Relaxed structures: C2/c Cu6Sn5(001) on C2/c Y2SiO5(20-1)

3 cells of Cu6Sn5(001) on 2 of Y2SiO5(20-1), with [1-10] along [010]; the film is strained by +4.2% and −3.2% in the plane and −0.3% along its normal. The learned potential PET-MAD placed the film on the substrate, for up to three pairs of terminations. DFT then relaxed up to 6 Å on each side of the interface, with the rest of the substrate held and the rest of the film rigid, and the same atoms of each slab alone.

The interface (54 Cu, 120 O, 24 Si, 45 Sn and 48 Y atoms), relaxed in r2SCAN+rVV10:
291
Lattice="6.704 0 0 0 17.875 0 0 0 50.4" pbc="T T F"
O 3.131 0.918 7.595
O 6.483 9.856 7.595
O 0.349 5.807 8.147
O 3.701 14.744 8.147
Y 4.958 5.235 8.534
Y 1.606 14.172 8.534
O 3.585 3.387 8.629
O 4.934 7.508 8.552
O 0.233 12.325 8.629
O 1.582 16.445 8.552
Si 2.755 1.951 8.747
Y 0.362 7.988 8.723
Si 6.107 10.889 8.747
Y 3.714 16.925 8.723
O 2.525 8.719 8.971
O 5.877 17.656 8.971
O 1.224 2.347 9.22
O 4.576 11.284 9.22
Si 3.66 7.705 9.543
Si 0.308 16.643 9.543
Y 5.622 1.935 9.614
O 3.182 6.132 9.566
Y 2.27 10.873 9.614
O 6.534 15.07 9.566
Y 1.448 4.76 9.702
Y 4.8 13.697 9.702
O 3.427 1.187 10.078
O 5.942 4.146 10.083
O 0.075 10.125 10.078
O 2.59 13.084 10.083
O 0.807 6.858 10.7
O 4.159 15.795 10.7
O 4.192 8.215 10.986
O 0.84 17.152 10.986
O 6.092 1.834 11.649
O 2.74 10.772 11.649
Y 1.714 1.258 11.793
Y 5.066 10.195 11.793
O 1.453 3.858 11.973
O 4.805 12.796 11.973
Y 5.89 4.036 12.319
Si 0.591 7.222 12.253
Y 2.538 12.974 12.319
Si 3.943 16.159 12.253
O 3.839 4.965 12.42
O 0.487 13.903 12.42
O 6.633 8.68 12.529
O 3.281 17.618 12.529
O 3.361 2.421 12.876
O 6.266 6.15 12.906
O 0.009 11.358 12.876
O 2.914 15.087 12.906
Si 2.741 3.924 13.009
Y 4.201 7.116 12.994
Si 6.093 12.862 13.009
Y 0.849 16.053 12.994
O 1.938 7.293 13.204
O 5.29 16.231 13.204
Y 5.062 0.92 13.396
Y 1.71 9.857 13.396
O 0.649 0.375 13.605
O 4.001 9.313 13.605
O 5.722 2.968 14.269
O 2.37 11.906 14.269
O 2.37 4.363 14.517
O 5.722 13.301 14.517
O 4.001 6.956 15.182
O 0.649 15.894 15.182
Y 1.71 6.412 15.39
Y 5.062 15.349 15.39
O 5.29 0.038 15.582
O 1.938 8.976 15.582
Y 0.849 0.216 15.792
Si 6.093 3.407 15.777
Y 4.201 9.153 15.792
Si 2.741 12.345 15.777
O 2.914 1.182 15.88
O 0.009 4.911 15.911
O 6.266 10.119 15.88
O 3.361 13.848 15.911
O 0.438 2.356 16.445
O 6.695 7.564 16.415
O 3.79 11.293 16.445
O 3.344 16.502 16.415
Si 3.963 0.131 16.549
Y 2.503 3.322 16.534
Si 0.611 9.068 16.549
Y 5.855 12.259 16.534
O 4.766 3.5 16.744
O 1.414 12.437 16.744
Y 4.994 6.064 16.936
Y 1.642 15.001 16.936
O 2.703 5.519 17.144
O 6.055 14.457 17.144
O 4.334 8.112 17.809
O 0.982 17.049 17.809
O 4.334 0.57 18.056
O 0.982 9.507 18.056
O 2.703 3.162 18.721
O 6.055 12.1 18.721
Y 4.994 2.618 18.929
Y 1.642 11.555 18.929
O 4.766 5.182 19.121
O 1.414 14.119 19.121
Y 2.503 5.36 19.331
Si 3.963 8.551 19.316
Y 5.855 14.297 19.331
Si 0.611 17.488 19.316
O 6.695 1.117 19.45
O 0.438 6.325 19.419
O 3.344 10.054 19.45
O 3.79 15.263 19.419
O 0.009 3.771 19.954
O 2.914 7.5 19.985
O 3.361 12.708 19.954
O 6.266 16.437 19.985
Si 6.093 5.274 20.088
Y 0.849 8.466 20.073
Si 2.741 14.212 20.088
Y 4.201 17.403 20.073
O 5.29 8.643 20.283
O 1.938 17.581 20.283
Y 1.71 2.27 20.475
Y 5.062 11.207 20.475
O 4.001 1.725 20.683
O 0.649 10.663 20.683
O 2.37 4.318 21.348
O 5.722 13.255 21.348
O 5.722 5.713 21.596
O 2.37 14.651 21.596
O 0.649 8.306 22.26
O 4.001 17.244 22.26
Y 5.062 7.761 22.468
Y 1.71 16.699 22.468
O 1.938 1.388 22.66
O 5.29 10.326 22.66
Y 0.858 10.512 22.85
Si 6.132 13.693 22.85
Y 4.23 1.544 22.854
O 6.282 2.597 22.901
Si 2.728 4.744 22.863
O 2.94 11.45 22.897
O 0.009 15.208 22.945
O 3.351 6.249 23.016
O 6.598 0.047 23.284
O 3.791 3.695 23.505
O 3.358 8.905 23.498
O 0.524 12.661 23.458
Si 0.577 1.498 23.573
Y 5.825 4.669 23.603
Si 3.962 10.414 23.621
Y 2.582 13.577 23.565
O 1.4 4.825 23.836
O 4.84 13.736 23.871
Y 1.646 7.423 24.048
Y 5.066 16.377 24.024
O 6.039 6.87 24.235
O 2.764 15.758 24.173
O 1.011 9.5 24.849
O 4.275 0.494 24.853
O 0.824 1.857 25.13
O 4.247 10.878 25.146
O 2.684 13.46 25.813
O 0.28 16.569 25.77
O 5.978 4.522 25.852
Y 1.559 3.935 26.005
Y 4.944 12.96 26.092
O 1.307 6.461 26.223
Si 3.79 0.983 26.317
Si 0.508 9.978 26.311
O 4.701 15.422 26.26
Y 2.4 15.67 26.259
O 3.228 2.517 26.353
Y 5.74 6.724 26.354
O 3.642 7.657 26.403
O 6.647 11.516 26.386
O 6.071 8.923 26.78
Si 6.17 15.706 26.91
O 2.668 17.817 26.861
O 3.357 5.145 27.036
O 0.167 14.231 27.021
Y 0.528 0.715 27.113
Y 3.962 9.787 27.081
Si 2.638 6.614 27.182
O 5.099 1.203 27.263
O 1.803 10.153 27.296
Y 4.946 3.463 27.48
Y 1.666 12.495 27.493
O 0.55 2.907 27.744
O 3.888 11.929 27.767
O 6.377 16.666 28.183
O 2.272 7.158 28.635
Sn 3.311 15.022 29.499
Sn 1.206 3.447 29.707
Sn 5.908 9.197 29.734
Sn 5.877 5.754 29.803
Cu 5.701 16.185 29.93
Cu 1.543 10.39 29.965
Sn 4.048 11.764 30.04
Cu 3.581 4.342 30.13
Sn 1.944 17.685 30.149
Sn 2.703 6.731 30.654
Cu 5.551 3.128 30.87
Cu 3.515 9.245 30.855
Sn 0.415 12.533 30.896
Cu 1.09 15.107 30.903
Sn 4.792 0.587 31.034
Cu 0.675 1.688 31.676
Cu 5.201 7.65 31.742
Cu 2.939 13.609 31.731
Sn 5.317 14.939 32.112
Cu 0.17 17.104 32.14
Cu 4.739 5.198 32.2
Sn 1.001 8.916 32.193
Cu 2.473 11.13 32.225
Cu 0.48 6.279 32.253
Sn 3.196 2.983 32.355
Cu 2.588 0.45 32.7
Cu 4.898 12.392 32.672
Sn 0.102 3.811 33.232
Sn 4.615 9.802 33.229
Sn 2.297 15.736 33.225
Cu 2.442 5.232 33.509
Cu 0.257 11.204 33.469
Cu 4.674 17.129 33.53
Sn 0.364 0.687 34.297
Sn 4.881 6.699 34.26
Sn 2.631 12.63 34.288
Cu 4.389 4.058 34.634
Cu 2.142 9.973 34.608
Cu 6.596 15.928 34.603
Sn 3.872 1.345 34.87
Sn 1.637 7.303 34.87
Sn 6.107 13.261 34.87
Cu 6.268 2.778 35.633
Cu 4.033 8.736 35.633
Cu 1.798 14.694 35.633
Sn 1.936 4.206 35.944
Sn 6.406 10.165 35.944
Sn 4.171 16.123 35.944
Cu 1.593 1.597 36.547
Cu 6.062 7.555 36.547
Cu 3.827 13.513 36.547
Cu 3.973 2.838 37.013
Sn 5.579 4.971 37.037
Cu 1.738 8.796 37.013
Sn 3.345 10.929 37.037
Cu 6.207 14.754 37.013
Sn 1.11 16.888 37.037
Cu 3.514 0.325 37.457
Cu 1.279 6.283 37.457
Cu 5.749 12.242 37.457
Sn 6.036 1.478 38.032
Sn 3.802 7.436 38.032
Sn 1.567 13.395 38.032
Cu 3.121 4.871 38.391
Cu 0.886 10.83 38.391
Cu 5.356 16.788 38.391
Sn 2.577 2.281 39.191
Sn 0.342 8.239 39.191
Sn 4.812 14.197 39.191
Cu 4.974 3.553 39.41
Cu 2.74 9.512 39.41
Cu 0.505 15.47 39.41
Sn 0.73 4.859 39.635
Sn 5.2 10.817 39.635
Sn 2.965 16.776 39.635
Cu 0.208 2.329 40.402
Cu 4.677 8.288 40.402
Cu 2.442 14.246 40.402
Sn 4.057 5.743 40.792
Sn 1.822 11.701 40.792
Sn 6.291 17.66 40.792
Cu 2.004 0.856 41.374
Cu 6.474 6.814 41.374
Cu 4.239 12.773 41.374
Sn 4.471 2.059 41.783
Cu 6.023 4.298 41.811
Sn 2.236 8.017 41.783
Cu 3.789 10.257 41.811
Sn 0.002 13.976 41.783
Cu 1.554 16.215 41.811
Cu 1.678 5.461 42.073
Cu 6.147 11.419 42.073
Cu 3.912 17.378 42.073
Cu 3.651 4.229 42.816
Cu 1.416 10.187 42.816
Cu 5.886 16.146 42.816
Sn 1.35 2.961 42.861
Sn 5.82 8.919 42.861
Sn 3.585 14.877 42.861

The strained slab of C2/c Cu6Sn5(001) alone (54 Cu and 45 Sn atoms), relaxed in r2SCAN+rVV10:
99
Lattice="6.704 0 0 0 17.875 0 0 0 26.88" pbc="T T F"
Sn 1.356 3.197 6.779
Sn 5.827 9.157 6.777
Sn 3.594 15.103 6.779
Cu 3.689 4.386 7.229
Sn 6.111 5.749 7.176
Cu 1.456 10.347 7.23
Sn 3.878 11.71 7.177
Cu 5.924 16.3 7.231
Sn 1.647 17.665 7.178
Cu 5.669 3.167 8.064
Cu 3.437 9.128 8.063
Cu 1.203 15.086 8.063
Sn 4.873 0.587 8.163
Sn 2.641 6.548 8.165
Sn 0.405 12.506 8.165
Cu 0.733 1.698 8.956
Cu 5.204 7.657 8.956
Cu 2.967 13.615 8.962
Sn 3.173 2.998 9.379
Cu 4.739 5.176 9.435
Sn 0.938 8.956 9.377
Cu 2.504 11.134 9.435
Sn 5.407 14.915 9.381
Cu 0.268 17.093 9.433
Cu 2.656 0.416 9.789
Cu 0.421 6.374 9.788
Cu 4.891 12.332 9.789
Sn 0.125 3.818 10.416
Sn 4.594 9.776 10.417
Sn 2.358 15.735 10.418
Cu 2.488 5.251 10.712
Cu 0.253 11.209 10.713
Cu 4.723 17.168 10.713
Sn 0.393 0.724 11.501
Sn 4.863 6.683 11.502
Sn 2.627 12.64 11.503
Cu 4.372 4.025 11.808
Cu 2.137 9.982 11.807
Cu 6.606 15.942 11.809
Sn 3.857 1.36 12.072
Sn 1.622 7.319 12.072
Sn 6.092 13.277 12.072
Cu 6.253 2.793 12.835
Cu 4.018 8.752 12.835
Cu 1.784 14.71 12.835
Sn 1.921 4.222 13.146
Sn 6.391 10.18 13.146
Sn 4.156 16.138 13.146
Cu 1.578 1.612 13.75
Cu 6.047 7.571 13.75
Cu 3.813 13.529 13.75
Cu 3.958 2.853 14.215
Sn 5.565 4.987 14.239
Cu 1.723 8.812 14.215
Sn 3.33 10.945 14.239
Cu 6.193 14.77 14.215
Sn 1.095 16.903 14.239
Cu 3.499 0.341 14.659
Cu 1.265 6.299 14.659
Cu 5.734 12.257 14.659
Sn 6.021 1.493 15.234
Sn 3.787 7.452 15.234
Sn 1.552 13.41 15.234
Cu 3.106 4.887 15.593
Cu 0.872 10.845 15.593
Cu 5.341 16.804 15.593
Sn 2.562 2.296 16.393
Sn 0.328 8.255 16.393
Sn 4.797 14.213 16.393
Cu 4.959 3.569 16.613
Cu 2.725 9.527 16.613
Cu 0.49 15.486 16.613
Sn 0.716 4.875 16.837
Sn 5.185 10.833 16.837
Sn 2.95 16.791 16.837
Cu 0.193 2.345 17.605
Cu 4.662 8.303 17.605
Cu 2.427 14.262 17.605
Sn 4.042 5.759 17.995
Sn 1.807 11.717 17.995
Sn 6.277 17.675 17.995
Cu 1.99 0.872 18.576
Cu 6.459 6.83 18.576
Cu 4.224 12.788 18.576
Sn 4.456 2.075 18.986
Cu 6.008 4.314 19.013
Sn 2.222 8.033 18.986
Cu 3.774 10.273 19.013
Sn 6.691 13.991 18.986
Cu 1.539 16.231 19.013
Cu 1.663 5.476 19.276
Cu 6.132 11.435 19.276
Cu 3.898 17.393 19.276
Cu 3.636 4.245 20.019
Cu 1.402 10.203 20.019
Cu 5.871 16.161 20.019
Sn 1.335 2.976 20.063
Sn 5.805 8.935 20.063
Sn 3.57 14.893 20.063
